Relaxed structures from a DFT study of WOF4 adsorbed on W(110)

They can include metastable forms and reference structures, such as a clean host or a free molecule. Learned potentials proposed many of the starting structures, and made any amorphous part.

A slab (F4OW65), relaxed in rev-vdW-DF2 with the first 32 atoms held:
70
Lattice="10.9878 0 0 -3.6626 10.3594 0 0 0 25" pbc="T T F"
W 0 0 6
W 2.747 0 6
W 5.494 0 6
W 8.241 0 6
W -0.916 2.59 6
W 1.831 2.59 6
W 4.578 2.59 6
W 7.325 2.59 6
W -1.831 5.18 6
W 0.916 5.18 6
W 3.663 5.18 6
W 6.41 5.18 6
W -2.747 7.769 6
W 0 7.769 6
W 2.747 7.769 6
W 5.494 7.769 6
W 0.916 1.295 8.243
W 3.663 1.295 8.243
W 6.41 1.295 8.243
W 9.156 1.295 8.243
W 0 3.885 8.243
W 2.747 3.885 8.243
W 5.494 3.885 8.243
W 8.241 3.885 8.243
W -0.916 6.475 8.243
W 1.831 6.475 8.243
W 4.578 6.475 8.243
W 7.325 6.475 8.243
W -1.831 9.064 8.243
W 0.916 9.064 8.243
W 3.663 9.064 8.243
W 6.41 9.064 8.243
W 2.718 0.02 10.5
W 5.478 0.003 10.482
W 10.969 0.005 10.495
W -0.912 2.587 10.505
W 1.821 2.606 10.495
W 4.58 2.589 10.482
W 7.342 2.576 10.494
W -1.812 5.169 10.494
W 0.932 5.206 10.462
W 3.679 5.178 10.483
W 6.438 5.16 10.497
W -2.746 7.769 10.482
W -0.008 7.784 10.482
W 2.747 7.77 10.495
W 5.501 7.755 10.483
W 4.559 10.335 10.462
W 6.352 1.28 12.631
W 2.801 3.904 12.629
W 5.511 3.878 12.644
W -0.92 6.534 12.631
W 1.849 6.498 12.622
W 7.337 6.461 12.644
W 3.647 9.04 12.622
W 6.409 9.007 12.629
W 9.09 1.206 12.69
W 3.656 1.303 12.653
W 0.062 3.977 12.69
W 4.593 6.465 12.654
W -1.841 9.068 12.652
W 0.902 9.074 12.653
W 0.909 1.3 12.827
W 8.276 3.86 12.794
O 0.689 1.456 14.844
W -0.799 2.509 14.806
F 8.868 1.011 14.882
F 8.402 3.769 14.858
F 0.172 4.253 14.882
F 9.94 2.685 16.698

A slab (F4OW65), relaxed in rev-vdW-DF2 with the first 32 atoms held:
70
Lattice="10.9878 0 0 -3.6626 10.3594 0 0 0 25" pbc="T T F"
W 0 0 6
W 2.747 0 6
W 5.494 0 6
W 8.241 0 6
W -0.916 2.59 6
W 1.831 2.59 6
W 4.578 2.59 6
W 7.325 2.59 6
W -1.831 5.18 6
W 0.916 5.18 6
W 3.663 5.18 6
W 6.41 5.18 6
W -2.747 7.769 6
W 0 7.769 6
W 2.747 7.769 6
W 5.494 7.769 6
W 0.916 1.295 8.243
W 3.663 1.295 8.243
W 6.41 1.295 8.243
W 9.156 1.295 8.243
W 0 3.885 8.243
W 2.747 3.885 8.243
W 5.494 3.885 8.243
W 8.241 3.885 8.243
W -0.916 6.475 8.243
W 1.831 6.475 8.243
W 4.578 6.475 8.243
W 7.325 6.475 8.243
W -1.831 9.064 8.243
W 0.916 9.064 8.243
W 3.663 9.064 8.243
W 6.41 9.064 8.243
W 2.732 7.73 10.442
W 2.747 0.001 10.486
W 5.495 0.006 10.485
W 8.246 0.007 10.498
W 10.977 0.002 10.503
W -0.906 2.602 10.476
W 1.842 2.588 10.49
W 4.604 2.575 10.503
W 7.337 2.578 10.504
W -1.834 5.191 10.483
W 0.913 5.171 10.494
W 3.676 5.162 10.478
W 6.405 5.177 10.494
W -0.007 7.777 10.484
W 5.487 7.769 10.51
W 8.225 7.784 10.498
W 0.96 1.304 12.638
W 0.027 3.898 12.633
W 8.25 3.921 12.643
W 1.823 6.467 12.613
W 7.391 6.453 12.644
W 0.904 9.055 12.644
W 3.565 9.064 12.597
W 3.681 1.287 12.652
W 9.194 1.378 12.693
W 2.777 3.893 12.652
W 5.513 3.9 12.654
W -0.907 6.485 12.663
W 4.602 6.47 12.716
W -1.843 9.069 12.654
W 6.427 1.288 12.808
W 6.437 9.082 12.812
O 4.764 8.072 14
W 4.522 10.068 14.778
F 9.233 1.413 14.858
F 6.688 1.083 14.977
F 6.414 9.448 15.077
F 3.401 9.145 15.987

A slab (F4OW65), relaxed in rev-vdW-DF2 with the first 32 atoms held:
70
Lattice="10.9878 0 0 -3.6626 10.3594 0 0 0 25" pbc="T T F"
W 0 0 6
W 2.747 0 6
W 5.494 0 6
W 8.241 0 6
W -0.916 2.59 6
W 1.831 2.59 6
W 4.578 2.59 6
W 7.325 2.59 6
W -1.831 5.18 6
W 0.916 5.18 6
W 3.663 5.18 6
W 6.41 5.18 6
W -2.747 7.769 6
W 0 7.769 6
W 2.747 7.769 6
W 5.494 7.769 6
W 0.916 1.295 8.243
W 3.663 1.295 8.243
W 6.41 1.295 8.243
W 9.156 1.295 8.243
W 0 3.885 8.243
W 2.747 3.885 8.243
W 5.494 3.885 8.243
W 8.241 3.885 8.243
W -0.916 6.475 8.243
W 1.831 6.475 8.243
W 4.578 6.475 8.243
W 7.325 6.475 8.243
W -1.831 9.064 8.243
W 0.916 9.064 8.243
W 3.663 9.064 8.243
W 6.41 9.064 8.243
W 3.647 5.14 10.442
W 0.01 0.012 10.476
W -0.918 2.601 10.483
W 1.828 2.581 10.494
W 4.592 2.572 10.478
W 7.321 2.587 10.494
W 0.908 5.187 10.483
W 6.403 5.179 10.51
W 9.14 5.194 10.498
W 0 7.77 10.486
W 2.748 7.775 10.484
W 5.498 7.776 10.498
W 8.23 7.771 10.503
W 1.857 10.345 10.503
W 4.591 10.347 10.504
W -0.904 10.357 10.49
W 0.943 1.308 12.633
W 9.166 1.331 12.643
W 2.739 3.876 12.613
W 8.307 3.863 12.644
W 1.819 6.465 12.644
W 4.479 6.473 12.597
W -1.786 9.074 12.638
W 3.693 1.303 12.653
W 6.429 1.31 12.654
W 0.008 3.895 12.663
W 5.517 3.88 12.717
W -0.927 6.479 12.653
W 0.934 9.057 12.652
W 6.448 9.148 12.693
W 7.354 6.493 12.811
W 3.68 9.057 12.809
O 5.677 5.481 14
W 5.442 7.479 14.775
F 6.49 9.183 14.86
F 3.942 8.854 14.975
F 7.331 6.856 15.077
F 4.322 6.558 15.987

A slab (F4OW65), relaxed in rev-vdW-DF2 with the first 32 atoms held:
70
Lattice="10.9878 0 0 -3.6626 10.3594 0 0 0 25" pbc="T T F"
W 0 0 6
W 2.747 0 6
W 5.494 0 6
W 8.241 0 6
W -0.916 2.59 6
W 1.831 2.59 6
W 4.578 2.59 6
W 7.325 2.59 6
W -1.831 5.18 6
W 0.916 5.18 6
W 3.663 5.18 6
W 6.41 5.18 6
W -2.747 7.769 6
W 0 7.769 6
W 2.747 7.769 6
W 5.494 7.769 6
W 0.916 1.295 8.243
W 3.663 1.295 8.243
W 6.41 1.295 8.243
W 9.156 1.295 8.243
W 0 3.885 8.243
W 2.747 3.885 8.243
W 5.494 3.885 8.243
W 8.241 3.885 8.243
W -0.916 6.475 8.243
W 1.831 6.475 8.243
W 4.578 6.475 8.243
W 7.325 6.475 8.243
W -1.831 9.064 8.243
W 0.916 9.064 8.243
W 3.663 9.064 8.243
W 6.41 9.064 8.243
W 5.505 7.806 10.447
W 0.002 0.01 10.495
W 5.498 0.002 10.494
W 8.229 0.012 10.481
W 1.823 2.586 10.483
W 4.566 2.602 10.506
W 7.305 2.6 10.499
W 10.061 2.59 10.489
W -1.83 5.179 10.486
W 0.923 5.173 10.495
W 3.662 5.17 10.495
W 6.412 5.175 10.486
W -2.743 7.764 10.486
W 0.007 7.76 10.493
W 2.749 7.772 10.508
W -0.915 10.353 10.487
W 0.893 1.289 12.634
W 3.652 1.272 12.641
W -0.038 3.887 12.642
W 4.668 6.47 12.6
W 7.338 6.482 12.645
W 0.846 9.091 12.646
W 6.408 9.067 12.621
W 6.395 1.268 12.652
W 9.127 1.282 12.651
W 2.711 3.852 12.731
W 8.235 3.893 12.65
W -0.885 6.478 12.657
W 1.821 6.479 12.743
W 3.63 9.048 12.727
W -1.843 9.058 12.664
W 5.499 3.883 12.779
O 3.356 7.377 13.997
W 3.788 5.441 14.848
F 2.74 3.711 14.867
F 5.265 4.072 14.967
F 2.212 5.979 15.777
F 5.03 6.442 15.859
